Relaxed surfaces of BaAu2Bi2 (P21/m)

Miller indices refer to the conventional cell with roughly a = 5.1 Å, b = 4.9 Å, c = 11.7 Å, beta = 91.4°. A slab's termination, or an adsorbate's site, needn't be the most stable one. Unless it was free, the lattice is the bulk crystal's, which may come from another functional.

A (100) slab (12 Au, 6 Ba and 12 Bi atoms), relaxed in r2SCAN:
30
Lattice="4.8807 0 0 0 11.6187 0 0 0 29.2878" pbc="T T F"
Bi 3.661 10.083 7.702
Bi 1.22 5.809 8.137
Au 3.661 7.387 8.539
Ba 3.661 2.925 8.579
Au 1.22 11.233 8.714
Au 3.661 0.065 10.178
Au 1.22 4.247 10.578
Ba 1.22 8.702 10.677
Bi 3.661 5.827 10.987
Bi 1.22 1.44 11.161
Bi 3.661 10.363 12.933
Bi 1.22 5.886 13.276
Ba 3.661 2.908 13.535
Au 3.661 7.624 13.533
Au 1.22 0.139 13.8
Au 3.661 0.148 15.487
Au 1.22 4.282 15.755
Ba 1.22 8.998 15.753
Bi 3.661 6.02 16.012
Bi 1.22 1.543 16.355
Bi 3.661 10.466 18.127
Bi 1.22 6.08 18.3
Ba 3.661 3.204 18.611
Au 3.661 7.659 18.71
Au 1.22 0.223 19.11
Au 3.661 0.673 20.574
Au 1.22 4.519 20.749
Ba 1.22 8.981 20.709
Bi 3.661 6.097 21.151
Bi 1.22 1.823 21.586

A (11-2) slab (16 Au, 8 Ba and 16 Bi atoms), relaxed in r2SCAN with the first 20 atoms held:
40
Lattice="7.0616 0 0 0.0784 13.4728 0 0 0 26.2617" pbc="T T F"
Au 3.849 8.052 10.941
Bi 4.061 1.609 11.047
Au 1.78 3.403 11.379
Ba 0.235 6.829 11.568
Bi 2.103 10.323 11.586
Bi 5.667 10.301 11.635
Ba 0.395 0.322 11.653
Au 5.912 3.748 11.842
Bi 3.63 5.542 12.174
Au 3.921 12.572 12.28
Au 0.476 9.84 13.981
Bi 0.688 3.396 14.088
Au 5.468 5.191 14.419
Ba 3.923 8.616 14.608
Bi 5.791 12.11 14.627
Ba 4.083 2.11 14.694
Bi 2.293 12.089 14.676
Au 2.538 5.536 14.883
Bi 0.257 7.33 15.214
Au 0.469 0.887 15.321
Bi 0.552 13.271 7.554
Au 0.686 6.509 8.445
Bi 2.358 8.758 8.458
Bi 5.596 8.6 8.621
Au 5.554 1.301 8.711
Ba 3.917 12.043 8.691
Ba 3.741 4.956 8.767
Bi 0.073 3.851 9.031
Au 2.029 1.545 9.051
Au 0.289 11.086 9.283
Au 4.107 11.325 16.979
Bi 4.245 5.088 17.23
Au 2.289 7.394 17.21
Ba 0.577 3.983 17.495
Bi 5.784 0.338 17.641
Au 5.826 7.637 17.55
Ba 0.48 10.368 17.571
Bi 1.96 0.181 17.804
Au 3.633 2.43 17.817
Bi 3.844 9.14 18.708

A (11-1) slab (16 Au, 8 Ba and 16 Bi atoms), relaxed in r2SCAN with the first 16 atoms held:
40
Lattice="7.0616 0 0 3.4517 12.0742 0 0 0 28.7367" pbc="T T F"
Au 6.979 7.573 11.854
Au 4.917 11.966 12.065
Au 5.597 0.108 12.601
Au 3.534 4.501 12.812
Ba 6.982 3.159 13.111
Bi 3.315 1.762 13.374
Bi 8.85 6.536 14.009
Bi 5.352 6.503 14.051
Bi 3.825 11.277 14.686
Ba 7.22 9.879 14.948
Au 3.606 8.538 15.247
Au 5.153 0.856 15.458
Au 2.223 1.073 15.994
Au 7.222 5.465 16.205
Ba 3.608 4.123 16.504
Bi 7.004 2.726 16.767
Bi 3.56 9.559 7.476
Ba 6.998 7.9 8.352
Au 3.583 7.164 8.827
Au 8.517 10.631 8.943
Au 5.389 10.716 9.206
Au 7.218 3.466 9.826
Bi 6.855 0.757 9.878
Ba 3.445 1.986 9.891
Bi 5.237 5.458 10.509
Bi 1.835 5.592 10.546
Bi 7.152 10.328 11.401
Ba 3.532 8.915 11.616
Bi 5.319 7.368 17.452
Bi 8.952 7.6 17.547
Bi 3.99 0.16 18.1
Ba 3.752 11.075 18.303
Au 6.809 9.584 18.482
Au 1.9 2.293 18.773
Au 5.648 2.433 19.186
Au 3.73 6.027 19.589
Ba 7.301 5.13 19.871
Bi 9.313 8.456 20.526
Bi 3.564 3.467 20.633
Bi 5.323 8.302 20.646

A (110) slab (12 Au, 6 Ba and 12 Bi atoms), relaxed in r2SCAN with the first 14 atoms held:
30
Lattice="7.0616 0 0 -0.2366 11.6163 0 0 0 26.3989" pbc="T T F"
Ba 3.293 2.863 11.339
Au 6.907 4.233 11.446
Au 3.291 7.452 11.427
Ba -0.157 8.822 11.533
Bi 3.51 10.235 11.69
Au 1.229 11.591 12.912
Bi 1.664 5.786 13.215
Bi 5.162 5.83 13.184
Au 5.597 0.025 13.487
Bi 3.315 1.381 14.709
Ba 6.982 2.794 14.866
Au 3.534 4.165 14.972
Au -0.082 7.383 14.953
Ba 3.532 8.753 15.06
Bi -0.072 10.453 7.741
Ba 3.3 8.75 8.223
Au 6.863 7.786 8.529
Au 5.002 11.175 9.501
Bi 1.603 5.778 9.646
Bi 5.054 5.792 9.685
Au 1.516 11.186 9.902
Bi 6.726 1.475 11.195
Bi 0.099 10.141 15.204
Au 5.309 0.431 16.497
Bi 1.771 5.824 16.714
Bi 5.222 5.839 16.753
Au 1.823 0.441 16.898
Au -0.038 3.831 17.87
Ba 3.525 2.866 18.176
Bi 6.897 1.164 18.657

A (111) slab (16 Au, 8 Ba and 16 Bi atoms), relaxed in r2SCAN with the first 16 atoms held:
40
Lattice="7.0616 0 0 3.1368 12.2056 0 0 0 28.6597" pbc="T T F"
Ba 3.217 10.012 11.927
Bi 6.883 11.32 12.486
Bi 8.535 6.671 12.643
Bi 5.037 6.62 12.66
Bi 6.689 1.971 12.818
Ba 3.293 3.278 13.376
Au 6.907 4.559 13.874
Au 1.465 0.059 14.047
Au 8.733 12.147 14.613
Au 3.291 7.646 14.786
Ba 6.905 8.927 15.283
Bi 3.51 10.235 15.842
Bi 1.664 5.535 16.016
Bi 5.162 5.586 16
Bi 3.315 0.886 16.174
Ba 6.982 2.193 16.733
Bi 0.52 0.153 8.242
Au 5.37 1.718 8.419
Au 3.008 9.718 8.762
Ba 6.835 11.029 8.807
Bi 3.074 3.152 9.167
Bi 5.086 7.644 9.216
Bi 8.399 7.485 9.251
Ba 6.74 4.245 10.082
Au 3.373 5.611 10.508
Au 1.479 1.114 10.75
Au 4.397 1.446 11.052
Au 6.719 8.699 11.386
Au 3.48 3.507 17.274
Au 5.801 10.76 17.608
Au 8.72 11.092 17.91
Au 6.825 6.594 18.152
Ba 3.459 7.961 18.578
Bi 5.112 4.562 19.444
Bi 1.799 4.721 19.409
Bi 7.124 9.053 19.492
Ba 3.364 1.177 19.853
Au 7.19 2.488 19.897
Au 4.829 10.488 20.241
Bi 9.678 12.053 20.418
